Relaxed structures from a DFT study of P at the Σ3 (111)[1-10] symmetric tilt grain boundary in fcc Cu

They can include metastable forms and reference structures, such as a clean host or a free molecule. Learned potentials proposed many of the starting structures, and made any amorphous part.

A periodic cell (143 Cu and 1 P atoms), relaxed in r2SCAN with the first 12 atoms held:
144
Lattice="7.5851 -4.3793 0 7.5851 4.3793 0 0 0 24.7719" pbc="T T T"
Cu 5.057 -2.19 0
Cu 7.585 -2.19 0
Cu 10.113 -2.19 0
Cu 1.264 0 0
Cu 3.793 0 0
Cu 6.321 0 0
Cu 8.849 0 0
Cu 11.378 0 0
Cu 13.906 0 0
Cu 5.057 2.19 0
Cu 7.585 2.19 0
Cu 10.113 2.19 0
Cu 6.315 -2.916 2.066
Cu 8.843 -2.916 2.067
Cu 2.523 -0.726 2.067
Cu 5.05 -0.726 2.067
Cu 7.58 -0.726 2.067
Cu 10.108 -0.727 2.068
Cu 12.636 -0.727 2.068
Cu 3.788 1.464 2.067
Cu 6.316 1.463 2.068
Cu 8.843 1.462 2.067
Cu 11.371 1.463 2.067
Cu 7.579 3.653 2.067
Cu 7.573 -3.643 4.127
Cu 3.781 -1.453 4.13
Cu 6.309 -1.453 4.128
Cu 8.838 -1.452 4.13
Cu 11.366 -1.455 4.129
Cu 2.517 0.737 4.128
Cu 5.045 0.737 4.129
Cu 7.575 0.737 4.129
Cu 10.101 0.737 4.129
Cu 12.63 0.737 4.128
Cu 6.309 2.926 4.13
Cu 8.838 2.926 4.128
Cu 5.042 -2.181 6.194
Cu 7.569 -2.18 6.193
Cu 10.095 -2.181 6.193
Cu 1.246 0.011 6.19
Cu 3.773 0.009 6.193
Cu 6.304 0.01 6.187
Cu 8.832 0.013 6.193
Cu 11.361 0.01 6.187
Cu 13.89 0.01 6.193
Cu 5.037 2.198 6.193
Cu 7.568 2.201 6.193
Cu 10.096 2.201 6.193
Cu 5.038 -0.718 8.249
Cu 7.561 -0.713 8.249
Cu 10.092 -0.714 8.249
Cu 12.616 -0.718 8.249
Cu 6.297 1.471 8.249
Cu 11.358 1.47 8.249
Cu 6.304 -2.91 8.262
Cu 8.827 -2.907 8.261
Cu 2.505 -0.716 8.259
Cu 3.766 1.471 8.261
Cu 8.827 1.477 8.261
Cu 7.563 3.663 8.261
Cu 7.559 -3.634 10.329
Cu 3.784 -1.455 10.304
Cu 6.301 -1.445 10.315
Cu 8.822 -1.421 10.304
Cu 11.343 -1.446 10.316
Cu 2.5 0.745 10.327
Cu 5.027 0.738 10.315
Cu 12.619 0.74 10.315
Cu 7.555 0.753 10.316
Cu 10.091 0.752 10.315
Cu 6.274 2.924 10.305
Cu 8.822 2.937 10.327
Cu 5.033 -2.176 12.387
Cu 7.557 -2.167 12.386
Cu 10.076 -2.17 12.387
P 1.234 0.017 12.385
Cu 3.764 0.009 12.387
Cu 6.29 0.017 12.387
Cu 8.819 0.026 12.386
Cu 11.348 0.018 12.387
Cu 13.873 0.013 12.386
Cu 5.019 2.203 12.386
Cu 7.55 2.212 12.387
Cu 10.091 2.21 12.386
Cu 7.561 -3.636 14.443
Cu 2.502 0.744 14.446
Cu 8.824 2.936 14.445
Cu 3.786 -1.456 14.468
Cu 6.301 -1.445 14.458
Cu 8.822 -1.423 14.469
Cu 11.344 -1.445 14.457
Cu 5.027 0.739 14.457
Cu 12.619 0.74 14.458
Cu 7.556 0.752 14.457
Cu 10.091 0.752 14.457
Cu 6.275 2.925 14.469
Cu 6.305 -2.91 16.511
Cu 8.829 -2.908 16.512
Cu 2.507 -0.717 16.512
Cu 5.038 -0.718 16.523
Cu 7.561 -0.714 16.524
Cu 10.092 -0.715 16.523
Cu 12.616 -0.717 16.524
Cu 3.767 1.472 16.512
Cu 6.297 1.471 16.523
Cu 8.827 1.476 16.512
Cu 11.358 1.47 16.523
Cu 7.565 3.662 16.512
Cu 5.042 -2.181 18.578
Cu 7.571 -2.181 18.58
Cu 10.096 -2.18 18.579
Cu 1.248 0.009 18.582
Cu 3.774 0.01 18.579
Cu 6.303 0.011 18.586
Cu 8.831 0.013 18.579
Cu 11.36 0.01 18.586
Cu 13.892 0.009 18.58
Cu 5.037 2.199 18.579
Cu 7.568 2.201 18.579
Cu 10.095 2.201 18.579
Cu 7.574 -3.643 20.644
Cu 3.781 -1.453 20.642
Cu 6.31 -1.453 20.643
Cu 8.838 -1.452 20.642
Cu 11.365 -1.453 20.644
Cu 2.517 0.738 20.645
Cu 5.044 0.738 20.643
Cu 7.573 0.738 20.644
Cu 10.1 0.737 20.643
Cu 12.631 0.737 20.643
Cu 6.308 2.926 20.642
Cu 8.837 2.926 20.645
Cu 6.314 -2.916 22.705
Cu 8.843 -2.915 22.705
Cu 2.522 -0.726 22.705
Cu 5.05 -0.725 22.705
Cu 7.58 -0.726 22.705
Cu 10.107 -0.726 22.705
Cu 12.635 -0.727 22.705
Cu 3.786 1.465 22.706
Cu 6.315 1.464 22.705
Cu 8.842 1.463 22.706
Cu 11.37 1.463 22.705
Cu 7.578 3.653 22.705

A periodic cell (143 Cu and 1 P atoms), relaxed in r2SCAN with the first 12 atoms held:
144
Lattice="7.5851 -4.3793 0 7.5851 4.3793 0 0 0 24.7719" pbc="T T T"
Cu 5.057 -2.19 0
Cu 7.585 -2.19 0
Cu 10.113 -2.19 0
Cu 1.264 0 0
Cu 3.793 0 0
Cu 6.321 0 0
Cu 8.849 0 0
Cu 11.378 0 0
Cu 13.906 0 0
Cu 5.057 2.19 0
Cu 7.585 2.19 0
Cu 10.113 2.19 0
Cu 6.315 -2.916 2.067
Cu 8.843 -2.916 2.066
Cu 2.523 -0.727 2.066
Cu 5.051 -0.727 2.067
Cu 7.579 -0.727 2.067
Cu 10.108 -0.727 2.067
Cu 12.637 -0.728 2.068
Cu 3.788 1.463 2.066
Cu 6.316 1.464 2.068
Cu 8.845 1.463 2.067
Cu 11.371 1.463 2.068
Cu 7.58 3.652 2.068
Cu 7.573 -3.642 4.129
Cu 3.78 -1.451 4.13
Cu 6.31 -1.453 4.13
Cu 8.837 -1.453 4.129
Cu 11.365 -1.453 4.13
Cu 2.515 0.738 4.125
Cu 5.043 0.737 4.129
Cu 7.573 0.737 4.124
Cu 10.101 0.738 4.131
Cu 12.63 0.737 4.124
Cu 6.308 2.926 4.131
Cu 8.837 2.928 4.13
Cu 5.041 -2.182 6.188
Cu 7.57 -2.181 6.198
Cu 10.094 -2.178 6.194
Cu 1.245 0.012 6.194
Cu 3.772 0.012 6.192
Cu 6.306 0.01 6.188
Cu 8.828 0.015 6.188
Cu 11.36 0.014 6.188
Cu 13.883 0.011 6.188
Cu 5.035 2.199 6.196
Cu 7.565 2.198 6.189
Cu 10.095 2.204 6.196
Cu 5.051 -0.726 8.238
Cu 10.09 -0.695 8.24
Cu 7.543 3.653 8.24
Cu 6.304 -2.911 8.257
Cu 8.828 -2.907 8.261
Cu 2.506 -0.714 8.258
Cu 7.569 -0.719 8.257
Cu 12.611 -0.719 8.257
Cu 3.768 1.472 8.258
Cu 6.294 1.467 8.257
Cu 8.825 1.481 8.257
Cu 11.359 1.48 8.257
Cu 7.56 -3.633 10.321
Cu 3.768 -1.443 10.321
Cu 6.296 -1.445 10.319
Cu 8.823 -1.446 10.321
Cu 11.35 -1.448 10.321
P 2.502 0.745 10.334
Cu 5.03 0.743 10.321
Cu 7.56 0.745 10.32
Cu 10.088 0.746 10.319
Cu 12.616 0.745 10.32
Cu 6.295 2.934 10.319
Cu 8.825 2.938 10.321
Cu 5.024 -2.17 12.387
Cu 7.541 -2.164 12.406
Cu 10.086 -2.175 12.391
Cu 1.238 0.017 12.391
Cu 3.764 0.017 12.39
Cu 6.288 0.019 12.388
Cu 8.819 0.012 12.388
Cu 11.35 0.012 12.388
Cu 13.881 0.021 12.388
Cu 5.046 2.215 12.405
Cu 7.562 2.208 12.388
Cu 10.086 2.187 12.405
Cu 7.565 -3.635 14.455
Cu 3.768 -1.445 14.453
Cu 6.294 -1.444 14.465
Cu 8.828 -1.449 14.455
Cu 11.355 -1.448 14.454
Cu 2.506 0.743 14.458
Cu 5.032 0.744 14.453
Cu 7.562 0.744 14.455
Cu 10.09 0.738 14.464
Cu 12.619 0.744 14.455
Cu 6.303 2.936 14.464
Cu 8.828 2.934 14.454
Cu 6.305 -2.91 16.518
Cu 8.835 -2.911 16.52
Cu 2.512 -0.72 16.52
Cu 5.037 -0.718 16.519
Cu 7.57 -0.72 16.518
Cu 10.097 -0.722 16.519
Cu 12.623 -0.719 16.517
Cu 3.776 1.47 16.52
Cu 6.303 1.47 16.517
Cu 8.831 1.471 16.517
Cu 11.36 1.471 16.517
Cu 7.571 3.66 16.519
Cu 5.043 -2.182 18.58
Cu 7.572 -2.182 18.582
Cu 10.1 -2.182 18.583
Cu 1.251 0.008 18.583
Cu 3.778 0.009 18.584
Cu 6.307 0.009 18.58
Cu 8.836 0.009 18.58
Cu 11.362 0.009 18.579
Cu 13.892 0.007 18.58
Cu 5.042 2.199 18.582
Cu 7.57 2.199 18.579
Cu 10.098 2.198 18.582
Cu 7.573 -3.643 20.644
Cu 3.781 -1.454 20.644
Cu 6.309 -1.453 20.644
Cu 8.838 -1.452 20.644
Cu 11.366 -1.452 20.644
Cu 2.517 0.737 20.646
Cu 5.046 0.737 20.644
Cu 7.574 0.738 20.642
Cu 10.102 0.737 20.644
Cu 12.629 0.735 20.642
Cu 6.309 2.926 20.644
Cu 8.836 2.926 20.644
Cu 6.314 -2.917 22.705
Cu 8.842 -2.915 22.705
Cu 2.522 -0.727 22.706
Cu 5.05 -0.726 22.706
Cu 7.58 -0.725 22.705
Cu 10.108 -0.726 22.706
Cu 12.636 -0.727 22.705
Cu 3.787 1.464 22.706
Cu 6.316 1.465 22.705
Cu 8.844 1.464 22.705
Cu 11.371 1.462 22.705
Cu 7.579 3.652 22.705

A periodic cell (144 Cu and 1 P atoms), relaxed in r2SCAN with the first 12 atoms held:
145
Lattice="7.5851 -4.3793 0 7.5851 4.3793 0 0 0 24.7719" pbc="T T T"
Cu 5.057 -2.19 0
Cu 7.585 -2.19 0
Cu 10.113 -2.19 0
Cu 1.264 0 0
Cu 3.793 0 0
Cu 6.321 0 0
Cu 8.849 0 0
Cu 11.378 0 0
Cu 13.906 0 0
Cu 5.057 2.19 0
Cu 7.585 2.19 0
Cu 10.113 2.19 0
Cu 6.309 -2.911 2.045
Cu 8.842 -2.908 2.048
Cu 2.513 -0.717 2.042
Cu 7.578 -0.725 2.048
Cu 7.577 3.656 2.045
Cu 5.046 -0.72 2.052
Cu 10.109 -0.721 2.055
Cu 12.634 -0.723 2.052
Cu 3.787 1.471 2.053
Cu 6.314 1.464 2.053
Cu 8.841 1.464 2.056
Cu 11.365 1.469 2.052
Cu 7.568 -3.63 4.077
Cu 3.75 -1.43 4.079
Cu 6.299 -1.442 4.089
Cu 8.841 -1.44 4.098
Cu 11.37 -1.439 4.11
Cu 5.042 0.747 4.109
Cu 7.569 0.726 4.099
Cu 10.097 0.743 4.114
Cu 12.618 0.749 4.09
Cu 2.513 0.757 4.091
Cu 6.309 2.931 4.088
Cu 8.829 2.934 4.09
Cu 7.569 -2.155 6.117
Cu 4.97 -2.13 6.086
Cu 1.245 0.03 6.115
Cu 13.884 0.028 6.11
Cu 7.566 2.167 6.114
Cu 10.103 -2.153 6.152
Cu 3.757 0.041 6.152
Cu 6.287 0.008 6.173
Cu 8.832 0.012 6.181
Cu 11.366 0.029 6.18
Cu 5.06 2.229 6.159
Cu 10.068 2.209 6.158
Cu 6.175 -2.787 8.018
Cu 7.579 3.578 8.07
Cu 8.82 -2.894 8.164
Cu 2.493 -0.713 8.193
Cu 4.992 -0.67 8.24
Cu 7.551 -0.711 8.239
Cu 10.105 -0.703 8.241
Cu 3.822 1.537 8.176
Cu 6.314 1.468 8.222
Cu 11.315 1.501 8.222
Cu 12.667 -0.659 8.254
Cu 8.823 1.473 8.256
Cu 7.165 -3.73 9.821
Cu 2.718 0.756 10.147
Cu 6.279 -1.452 10.313
Cu 3.763 -1.449 10.31
Cu 8.836 -1.396 10.28
Cu 11.37 -1.425 10.317
Cu 5.097 0.73 10.309
Cu 7.578 0.755 10.326
Cu 10.04 0.773 10.313
Cu 12.475 0.764 10.326
Cu 6.27 2.866 10.31
Cu 8.802 3.04 10.357
P 8.526 -3.353 11.348
Cu 14.016 0.053 12.335
Cu 5.032 -2.172 12.415
Cu 3.819 0.01 12.4
Cu 8.87 0.004 12.421
Cu 11.425 -0.028 12.416
Cu 6.276 0.061 12.409
Cu 7.591 2.138 12.431
Cu 10.169 2.078 12.403
Cu 5.075 2.226 12.405
Cu 10.149 -2.185 12.478
Cu 7.467 -1.984 12.627
Cu 1.43 -0.316 12.866
Cu 11.409 -1.456 14.505
Cu 3.734 -1.449 14.477
Cu 7.57 0.66 14.497
Cu 10.134 0.675 14.503
Cu 12.667 0.737 14.459
Cu 5.048 0.754 14.492
Cu 6.352 2.933 14.464
Cu 7.586 -3.646 14.574
Cu 8.869 -1.466 14.572
Cu 6.24 -1.439 14.572
Cu 2.579 0.756 14.632
Cu 8.835 2.751 14.697
Cu 12.658 -0.726 16.543
Cu 6.331 1.453 16.539
Cu 11.377 1.455 16.535
Cu 6.308 -2.924 16.583
Cu 8.848 -2.932 16.618
Cu 7.574 -0.759 16.591
Cu 10.133 -0.754 16.587
Cu 2.524 -0.744 16.617
Cu 5.026 -0.72 16.572
Cu 8.85 1.378 16.633
Cu 3.819 1.473 16.606
Cu 7.579 3.635 16.605
Cu 5.048 -2.192 18.618
Cu 7.578 -2.203 18.644
Cu 10.116 -2.2 18.644
Cu 3.791 0 18.638
Cu 6.317 -0.003 18.617
Cu 8.85 -0.032 18.65
Cu 11.383 -0.004 18.613
Cu 13.902 -0.005 18.628
Cu 5.069 2.193 18.621
Cu 7.583 2.174 18.632
Cu 10.116 2.173 18.631
Cu 1.26 -0.013 18.652
Cu 7.58 -3.657 20.683
Cu 3.79 -1.463 20.676
Cu 6.315 -1.462 20.674
Cu 8.847 -1.471 20.688
Cu 11.38 -1.461 20.673
Cu 2.527 0.724 20.686
Cu 5.057 0.73 20.672
Cu 7.583 0.722 20.677
Cu 10.114 0.721 20.676
Cu 12.64 0.728 20.672
Cu 6.321 2.917 20.677
Cu 8.848 2.909 20.682
Cu 6.319 -2.921 22.722
Cu 8.847 -2.924 22.725
Cu 2.527 -0.733 22.724
Cu 5.055 -0.73 22.721
Cu 7.584 -0.733 22.723
Cu 10.113 -0.733 22.722
Cu 12.642 -0.731 22.721
Cu 3.793 1.459 22.722
Cu 6.32 1.459 22.721
Cu 8.848 1.454 22.724
Cu 11.377 1.456 22.721
Cu 7.584 3.646 22.724

A slab (143 Cu and 1 P atoms), relaxed in r2SCAN with the first 12 atoms held:
144
Lattice="7.5851 -4.3793 0 7.5851 4.3793 0 0 0 35.64" pbc="T T F"
Cu 5.057 -2.19 18.85
Cu 7.586 -2.19 18.85
Cu 10.114 -2.19 18.85
Cu 1.265 0 18.85
Cu 3.793 0 18.85
Cu 6.322 0 18.85
Cu 8.85 0 18.85
Cu 11.378 0 18.85
Cu 13.907 0 18.85
Cu 5.057 2.189 18.85
Cu 7.586 2.189 18.85
Cu 10.114 2.189 18.85
Cu 5.055 -2.188 6.491
Cu 7.6 -2.209 6.464
Cu 10.099 -2.206 6.462
P 1.263 0.001 6.459
Cu 3.767 -0.001 6.462
Cu 6.32 0 6.475
Cu 8.848 -0.001 6.487
Cu 11.377 0.001 6.475
Cu 13.93 -0.003 6.463
Cu 5.057 2.191 6.487
Cu 7.592 2.211 6.463
Cu 10.102 2.212 6.463
Cu 7.601 -3.659 8.532
Cu 3.803 -1.466 8.536
Cu 6.335 -1.467 8.512
Cu 11.363 -1.466 8.51
Cu 8.85 -1.446 8.534
Cu 2.512 0.722 8.53
Cu 5.043 0.72 8.51
Cu 7.583 0.745 8.511
Cu 10.115 0.746 8.511
Cu 12.655 0.721 8.512
Cu 6.309 2.912 8.534
Cu 8.848 2.938 8.53
Cu 6.328 -2.924 10.572
Cu 8.85 -2.917 10.6
Cu 2.532 -0.732 10.6
Cu 5.062 -0.731 10.577
Cu 7.585 -0.726 10.577
Cu 10.115 -0.728 10.576
Cu 12.639 -0.732 10.577
Cu 3.789 1.456 10.572
Cu 6.32 1.457 10.576
Cu 8.85 1.464 10.572
Cu 11.381 1.455 10.577
Cu 7.583 3.647 10.6
Cu 5.053 -2.188 12.64
Cu 6.317 0.002 12.642
Cu 8.846 0.003 12.64
Cu 11.374 0.002 12.642
Cu 5.053 2.191 12.64
Cu 7.58 -2.186 12.651
Cu 10.113 -2.186 12.65
Cu 1.26 0.002 12.662
Cu 3.791 0.003 12.651
Cu 13.9 0.003 12.651
Cu 7.581 2.188 12.65
Cu 10.11 2.189 12.651
Cu 7.581 -3.647 14.718
Cu 3.792 -1.459 14.714
Cu 6.317 -1.456 14.713
Cu 8.848 -1.457 14.714
Cu 11.378 -1.457 14.713
Cu 2.529 0.732 14.718
Cu 5.058 0.733 14.713
Cu 7.584 0.728 14.713
Cu 10.112 0.727 14.713
Cu 12.637 0.732 14.713
Cu 6.318 2.92 14.714
Cu 8.848 2.918 14.718
Cu 6.316 -2.917 16.778
Cu 8.847 -2.917 16.779
Cu 2.526 -0.729 16.779
Cu 5.054 -0.727 16.779
Cu 7.582 -0.73 16.779
Cu 10.113 -0.73 16.78
Cu 12.64 -0.728 16.78
Cu 3.793 1.463 16.779
Cu 6.32 1.461 16.78
Cu 8.847 1.458 16.778
Cu 11.374 1.461 16.779
Cu 7.582 3.65 16.779
Cu 6.322 -2.92 20.92
Cu 8.851 -2.92 20.919
Cu 2.53 -0.73 20.919
Cu 5.058 -0.73 20.92
Cu 7.587 -0.731 20.92
Cu 10.115 -0.73 20.92
Cu 12.644 -0.73 20.92
Cu 3.795 1.46 20.921
Cu 6.323 1.459 20.92
Cu 8.851 1.459 20.921
Cu 11.379 1.459 20.92
Cu 7.587 3.649 20.919
Cu 7.587 -3.65 22.985
Cu 3.794 -1.46 22.986
Cu 6.323 -1.46 22.986
Cu 8.852 -1.46 22.985
Cu 11.38 -1.46 22.986
Cu 2.53 0.729 22.985
Cu 5.059 0.729 22.986
Cu 7.588 0.729 22.986
Cu 10.116 0.729 22.986
Cu 12.644 0.729 22.986
Cu 6.324 2.919 22.986
Cu 8.851 2.92 22.985
Cu 5.058 -2.189 25.051
Cu 7.586 -2.189 25.051
Cu 10.115 -2.189 25.051
Cu 1.265 0 25.051
Cu 3.794 0 25.051
Cu 6.322 0 25.052
Cu 8.85 0 25.051
Cu 11.379 0 25.052
Cu 13.907 0 25.051
Cu 5.058 2.19 25.051
Cu 7.586 2.19 25.051
Cu 10.114 2.19 25.051
Cu 6.32 -2.918 27.111
Cu 8.849 -2.918 27.111
Cu 2.528 -0.729 27.111
Cu 5.056 -0.729 27.111
Cu 7.584 -0.729 27.11
Cu 10.113 -0.729 27.11
Cu 12.641 -0.728 27.11
Cu 3.792 1.461 27.11
Cu 6.32 1.461 27.111
Cu 8.848 1.461 27.11
Cu 11.377 1.461 27.111
Cu 7.584 3.651 27.111
Cu 7.587 -3.649 29.153
Cu 3.794 -1.46 29.153
Cu 6.322 -1.46 29.153
Cu 8.851 -1.46 29.153
Cu 11.379 -1.459 29.152
Cu 2.53 0.73 29.153
Cu 5.058 0.73 29.153
Cu 7.586 0.73 29.152
Cu 10.115 0.73 29.153
Cu 12.643 0.73 29.153
Cu 6.322 2.92 29.153
Cu 8.851 2.92 29.153

A slab (144 Cu and 1 P atoms), relaxed in r2SCAN with the first 12 atoms held:
145
Lattice="7.5851 -4.3793 0 7.5851 4.3793 0 0 0 35.64" pbc="T T F"
Cu 5.057 -2.19 18.85
Cu 7.586 -2.19 18.85
Cu 10.114 -2.19 18.85
Cu 1.265 0 18.85
Cu 3.793 0 18.85
Cu 6.322 0 18.85
Cu 8.85 0 18.85
Cu 11.378 0 18.85
Cu 13.907 0 18.85
Cu 5.057 2.189 18.85
Cu 7.586 2.189 18.85
Cu 10.114 2.189 18.85
P 2.52 -0.73 4.879
Cu 3.863 0.044 6.447
Cu 10.11 2.102 6.449
Cu 5.041 -2.182 6.453
Cu 7.551 -2.171 6.489
Cu 10.11 -2.203 6.454
Cu 1.185 0.044 6.452
Cu 6.348 0.018 6.488
Cu 8.846 -0.036 6.488
Cu 11.375 -0.036 6.489
Cu 13.872 0.018 6.488
Cu 5.084 2.208 6.488
Cu 7.594 2.197 6.452
Cu 7.576 -3.646 8.529
Cu 3.779 -1.454 8.52
Cu 6.301 -1.455 8.519
Cu 8.849 -1.476 8.519
Cu 11.371 -1.475 8.519
Cu 2.526 0.719 8.52
Cu 5.058 0.734 8.527
Cu 7.593 0.741 8.518
Cu 10.11 0.724 8.528
Cu 12.626 0.741 8.519
Cu 6.334 2.925 8.518
Cu 8.855 2.924 8.521
Cu 6.317 -2.919 10.586
Cu 8.849 -2.922 10.582
Cu 2.528 -0.732 10.593
Cu 5.056 -0.73 10.582
Cu 7.585 -0.732 10.569
Cu 10.114 -0.735 10.587
Cu 12.642 -0.731 10.569
Cu 3.793 1.457 10.583
Cu 6.324 1.46 10.586
Cu 8.85 1.458 10.583
Cu 11.376 1.458 10.582
Cu 7.585 3.648 10.582
Cu 5.052 -2.188 12.648
Cu 7.584 -2.189 12.646
Cu 10.111 -2.192 12.648
Cu 1.261 0.001 12.65
Cu 3.791 0.001 12.65
Cu 6.318 -0.002 12.646
Cu 8.845 0 12.646
Cu 11.377 0.001 12.646
Cu 13.904 -0.001 12.646
Cu 5.053 2.191 12.646
Cu 7.585 2.191 12.648
Cu 10.111 2.189 12.65
Cu 7.582 -3.649 14.715
Cu 3.79 -1.459 14.716
Cu 6.319 -1.461 14.713
Cu 8.849 -1.458 14.713
Cu 11.373 -1.459 14.713
Cu 2.526 0.73 14.716
Cu 5.055 0.731 14.714
Cu 7.581 0.732 14.713
Cu 10.111 0.729 14.715
Cu 12.641 0.731 14.713
Cu 6.318 2.918 14.713
Cu 8.848 2.92 14.716
Cu 6.318 -2.918 16.782
Cu 8.847 -2.918 16.778
Cu 2.526 -0.729 16.781
Cu 5.055 -0.729 16.778
Cu 7.583 -0.729 16.776
Cu 10.111 -0.73 16.783
Cu 12.64 -0.729 16.776
Cu 3.79 1.461 16.778
Cu 6.319 1.461 16.783
Cu 8.847 1.46 16.778
Cu 11.375 1.46 16.778
Cu 7.582 3.65 16.778
Cu 6.321 -2.92 20.919
Cu 8.85 -2.921 20.92
Cu 2.529 -0.731 20.919
Cu 5.058 -0.73 20.92
Cu 7.586 -0.731 20.922
Cu 10.114 -0.731 20.92
Cu 12.643 -0.731 20.922
Cu 3.794 1.459 20.921
Cu 6.322 1.459 20.92
Cu 8.85 1.458 20.921
Cu 11.378 1.458 20.921
Cu 7.586 3.648 20.92
Cu 7.586 -3.651 22.986
Cu 3.794 -1.461 22.985
Cu 6.322 -1.462 22.986
Cu 8.851 -1.462 22.986
Cu 11.379 -1.461 22.986
Cu 2.53 0.728 22.985
Cu 5.058 0.728 22.986
Cu 7.587 0.728 22.986
Cu 10.115 0.728 22.986
Cu 12.643 0.729 22.986
Cu 6.323 2.918 22.986
Cu 8.851 2.918 22.985
Cu 5.057 -2.191 25.052
Cu 7.586 -2.19 25.052
Cu 10.113 -2.191 25.052
Cu 1.264 -0.001 25.052
Cu 3.793 -0.001 25.051
Cu 6.321 -0.002 25.051
Cu 8.849 -0.001 25.051
Cu 11.378 -0.001 25.051
Cu 13.906 -0.002 25.052
Cu 5.056 2.189 25.051
Cu 7.585 2.189 25.051
Cu 10.114 2.188 25.051
Cu 6.319 -2.92 27.111
Cu 8.847 -2.92 27.112
Cu 2.526 -0.73 27.111
Cu 5.055 -0.73 27.111
Cu 7.583 -0.73 27.112
Cu 10.111 -0.73 27.11
Cu 12.639 -0.73 27.112
Cu 3.79 1.46 27.111
Cu 6.318 1.46 27.11
Cu 8.847 1.46 27.111
Cu 11.376 1.459 27.111
Cu 7.583 3.649 27.112
Cu 7.586 -3.651 29.154
Cu 3.792 -1.461 29.154
Cu 6.321 -1.461 29.154
Cu 8.849 -1.461 29.153
Cu 11.377 -1.461 29.153
Cu 2.528 0.728 29.154
Cu 5.056 0.728 29.153
Cu 7.585 0.729 29.153
Cu 10.113 0.729 29.153
Cu 12.642 0.729 29.154
Cu 6.321 2.918 29.153
Cu 8.849 2.918 29.154

A slab (144 Cu and 1 P atoms), relaxed in r2SCAN with the first 12 atoms held:
145
Lattice="7.5851 -4.3793 0 7.5851 4.3793 0 0 0 35.64" pbc="T T F"
Cu 5.057 -2.19 18.85
Cu 7.586 -2.19 18.85
Cu 10.114 -2.19 18.85
Cu 1.265 0 18.85
Cu 3.793 0 18.85
Cu 6.322 0 18.85
Cu 8.85 0 18.85
Cu 11.378 0 18.85
Cu 13.907 0 18.85
Cu 5.057 2.189 18.85
Cu 7.586 2.189 18.85
Cu 10.114 2.189 18.85
P 6.323 2.921 4.86
Cu 13.908 0.082 6.439
Cu 4.989 2.15 6.438
Cu 7.657 2.15 6.438
Cu 5.058 -2.156 6.494
Cu 7.589 -2.157 6.495
Cu 10.087 -2.205 6.494
Cu 1.255 -0.006 6.461
Cu 3.768 -0.017 6.495
Cu 6.323 0.013 6.461
Cu 8.879 -0.017 6.495
Cu 11.392 -0.006 6.46
Cu 10.145 2.175 6.495
Cu 7.582 -3.645 8.528
Cu 3.795 -1.459 8.533
Cu 8.851 -1.459 8.533
Cu 11.38 -1.466 8.528
Cu 6.324 -1.445 8.517
Cu 2.519 0.723 8.517
Cu 5.053 0.734 8.528
Cu 7.593 0.733 8.528
Cu 10.128 0.724 8.517
Cu 12.651 0.734 8.528
Cu 6.324 2.919 8.513
Cu 8.852 2.913 8.529
Cu 6.326 -2.918 10.585
Cu 8.858 -2.92 10.586
Cu 2.539 -0.729 10.586
Cu 5.063 -0.735 10.586
Cu 7.591 -0.737 10.586
Cu 10.114 -0.73 10.585
Cu 12.647 -0.731 10.58
Cu 3.795 1.457 10.586
Cu 6.326 1.459 10.581
Cu 8.858 1.457 10.585
Cu 11.38 1.462 10.585
Cu 7.59 3.648 10.581
Cu 1.266 -0.001 12.645
Cu 6.323 0.001 12.645
Cu 11.38 0 12.646
Cu 13.908 0.001 12.646
Cu 5.058 2.19 12.646
Cu 7.588 2.19 12.646
Cu 5.057 -2.193 12.652
Cu 7.59 -2.192 12.652
Cu 10.118 -2.186 12.652
Cu 3.799 0 12.652
Cu 8.848 0.001 12.653
Cu 10.114 2.193 12.653
Cu 7.586 -3.651 14.717
Cu 3.794 -1.459 14.717
Cu 6.322 -1.459 14.711
Cu 8.85 -1.459 14.717
Cu 11.38 -1.458 14.717
Cu 2.529 0.73 14.711
Cu 5.059 0.732 14.717
Cu 7.584 0.732 14.718
Cu 10.114 0.731 14.713
Cu 12.643 0.729 14.717
Cu 6.322 2.92 14.712
Cu 8.848 2.922 14.718
Cu 6.32 -2.918 16.78
Cu 8.849 -2.919 16.779
Cu 2.527 -0.729 16.78
Cu 5.056 -0.729 16.78
Cu 7.584 -0.729 16.78
Cu 10.113 -0.728 16.779
Cu 12.642 -0.729 16.781
Cu 3.791 1.461 16.779
Cu 6.32 1.462 16.781
Cu 8.848 1.461 16.778
Cu 11.376 1.461 16.779
Cu 7.583 3.65 16.782
Cu 6.324 -2.92 20.92
Cu 8.853 -2.922 20.92
Cu 2.531 -0.731 20.92
Cu 5.06 -0.731 20.92
Cu 7.587 -0.732 20.92
Cu 10.117 -0.731 20.92
Cu 12.645 -0.732 20.92
Cu 3.795 1.458 20.921
Cu 6.324 1.458 20.921
Cu 8.853 1.458 20.92
Cu 11.38 1.458 20.92
Cu 7.588 3.648 20.921
Cu 7.59 -3.652 22.985
Cu 3.798 -1.463 22.984
Cu 6.326 -1.462 22.987
Cu 8.855 -1.462 22.984
Cu 11.383 -1.462 22.985
Cu 2.533 0.727 22.987
Cu 5.062 0.727 22.985
Cu 7.591 0.727 22.985
Cu 10.119 0.727 22.988
Cu 12.647 0.727 22.985
Cu 6.326 2.917 22.987
Cu 8.855 2.916 22.986
Cu 5.061 -2.192 25.051
Cu 7.591 -2.193 25.051
Cu 10.118 -2.192 25.051
Cu 1.269 -0.003 25.051
Cu 3.798 -0.003 25.051
Cu 6.326 -0.002 25.051
Cu 8.854 -0.004 25.051
Cu 11.384 -0.003 25.052
Cu 13.911 -0.003 25.051
Cu 5.062 2.186 25.051
Cu 7.591 2.186 25.051
Cu 10.119 2.187 25.051
Cu 6.324 -2.922 27.11
Cu 8.853 -2.921 27.11
Cu 2.532 -0.732 27.11
Cu 5.06 -0.732 27.11
Cu 7.589 -0.732 27.11
Cu 10.118 -0.732 27.111
Cu 12.646 -0.732 27.111
Cu 3.796 1.458 27.11
Cu 6.325 1.458 27.11
Cu 8.854 1.458 27.11
Cu 11.382 1.457 27.111
Cu 7.589 3.647 27.11
Cu 7.591 -3.653 29.152
Cu 3.799 -1.463 29.152
Cu 6.327 -1.463 29.152
Cu 8.856 -1.463 29.152
Cu 11.384 -1.463 29.153
Cu 2.535 0.726 29.152
Cu 5.063 0.726 29.151
Cu 7.591 0.726 29.152
Cu 10.12 0.726 29.153
Cu 12.648 0.726 29.153
Cu 6.328 2.916 29.154
Cu 8.856 2.916 29.152
